Relaxed structures: Sr0.5Ca0.5TiO3/PbHf0.5Ti0.5O3 on AgNbO3(001)

Each layer is strained to the substrate's lattice, and an alloy is one ordered cell. In a superlattice, the layers' middles were held while the interfaces relaxed.

Bulk PbHf0.5Ti0.5O3, strained in its (001) plane, started from a⁻a⁻c⁺ tilts (PbHf0.5Ti0.5O3), relaxed in r2SCAN:
{"group": "P2_1/c", "cell": {"a": 5.555, "b": 5.555, "c": 9.927, "beta": 123.89}, "sites": [["Hf", "2d", 0.5, 0, 0.5], ["O", "4e", 0.214, 0.0027, 0.2448], ["O", "4e", 0.2153, 0.7181, 0.0127], ["O", "4e", 0.2949, 0.2031, 0.0134], ["Pb", "4e", 0.2453, 0.0088, 0.7497], ["Ti", "2a", 0, 0, 0]]}

Bulk PbHf0.5Ti0.5O3, strained in its (001) plane, started from a⁻a⁻c⁻ tilts (PbHf0.5Ti0.5O3), relaxed in r2SCAN:
{"group": "P-1", "cell": {"a": 5.555, "b": 5.555, "c": 5.683, "alpha": 119.1, "beta": 119.16, "gamma": 90.0}, "sites": [["Hf", "1a", 0, 0, 0], ["O", "2i", 0.2091, 0.6939, 0.9903], ["O", "2i", 0.2693, 0.2571, 0.5107], ["O", "2i", 0.2963, 0.2088, 0.9898], ["Pb", "2i", 0.2543, 0.7489, 0.5], ["Ti", "1e", 0.5, 0.5, 0]]}

A superlattice of the two layers (6 Ca, 6 Hf, 72 O, 11 Pb, 7 Sr and 18 Ti atoms), relaxed in r2SCAN:
120
Lattice="5.555 0 0 0 5.555 0 0.0442 -0.0733 47.5361" pbc="T T T"
Ti 2.77 2.811 0.014
O 1.662 4.368 0.033
Hf 5.533 0.028 0.074
O 3.857 1.179 0.065
O 4.366 3.873 0.197
O 2.612 2.642 2.042
Pb 2.756 0.038 2.09
Pb 0.035 2.8 2.108
O 0.15 0.07 2.152
O 4.008 4.401 4.046
O 4.449 1.555 4.116
Hf 2.783 2.766 4.136
Ti 0.018 0.002 4.153
O 1.122 3.951 4.169
O 1.6 1.085 4.256
O 2.874 2.765 6.24
Pb 5.546 2.777 6.192
Pb 2.822 5.539 6.201
O 5.477 5.499 6.153
O 1.204 1.647 8.203
Ti 2.794 2.751 8.243
O 1.69 4.34 8.201
Hf 0.016 5.528 8.243
O 3.897 1.162 8.285
O 4.383 3.855 8.283
Pb 0.044 2.75 10.304
O 2.72 2.754 10.26
O 0.098 5.512 10.348
Pb 2.774 5.516 10.303
O 4.476 1.549 12.322
O 3.99 4.411 12.324
O 1.613 1.064 12.404
Hf 2.802 2.738 12.364
O 1.127 3.926 12.406
Ti 0.024 5.515 12.364
Pb 5.559 2.725 14.425
Pb 2.829 5.514 14.425
O 5.506 5.518 14.381
O 2.883 2.721 14.469
O 1.212 1.628 16.423
O 1.709 4.321 16.435
O 3.916 1.141 16.53
Ti 2.803 2.717 16.474
O 4.393 3.833 16.539
Hf 0.029 5.494 16.487
Pb 0.052 2.671 18.532
O 2.706 2.718 18.484
Pb 2.763 5.465 18.543
O 0.163 -0.014 18.585
O 4.492 1.523 20.542
O 4.007 4.395 20.512
Hf 2.82 2.693 20.574
Ti 0.025 5.456 20.622
O 1.619 1.062 20.741
O 1.184 3.943 20.666
Pb 5.571 2.569 22.636
O 5.436 5.491 22.616
O 3.001 2.778 22.65
Sr 2.82 5.425 22.652
O 1.393 1.39 24.41
O 1.541 4.207 24.517
Ti 2.819 2.589 24.601
Ti 0.073 5.353 24.588
O 4.144 1.262 24.699
O 4.334 4.012 24.832
O 0.263 0.108 26.501
Ca 0.1 2.543 26.5
O 2.5 2.631 26.511
Sr 2.864 5.385 26.489
O 4.357 3.893 28.11
O 4.036 1.165 28.309
Ti 2.938 2.702 28.399
Ti 0.139 5.499 28.426
O 1.546 4.234 28.526
O 1.227 1.462 28.701
Sr 2.821 -0.002 30.33
Ca 0.073 2.841 30.339
O 3.137 2.811 30.325
O 5.334 5.265 30.326
O 1.296 1.453 31.93
O 1.543 4.204 32.134
Ti 2.822 2.704 32.233
Ti 0.044 5.482 32.233
O 4.101 1.204 32.331
O 4.347 3.955 32.535
O 0.295 0.135 34.145
Ca 0.055 2.596 34.145
O 2.496 2.588 34.145
Sr 2.844 5.419 34.145
O 4.347 3.955 35.756
O 4.101 1.204 35.96
Ti 2.822 2.704 36.058
Ti 0.044 5.482 36.058
O 1.543 4.204 36.157
O 1.296 1.453 36.361
Sr 2.8 -0.01 37.971
O 3.147 2.82 37.971
Ca 5.588 2.813 37.971
O 5.348 5.273 37.971
O 1.27 1.428 39.562
O 1.53 4.176 39.796
Ti 0.058 0.015 39.861
Ti 2.859 2.775 39.889
O 4.089 1.182 39.954
O 4.32 3.93 40.189
O 0.281 0.159 41.778
O 2.51 2.539 41.782
Ca 0.058 2.623 41.77
Sr 2.821 5.454 41.78
O 4.384 3.953 43.384
O 4.108 1.194 43.648
Ti 2.701 2.71 43.709
O 1.583 4.225 43.725
Ti 5.499 5.46 43.668
O 1.295 1.491 43.992
Ca 5.472 2.798 45.542
Sr 2.743 0.001 45.596
O 3.09 2.842 45.613
O 5.418 5.228 45.576
O 1.209 1.604 47.253
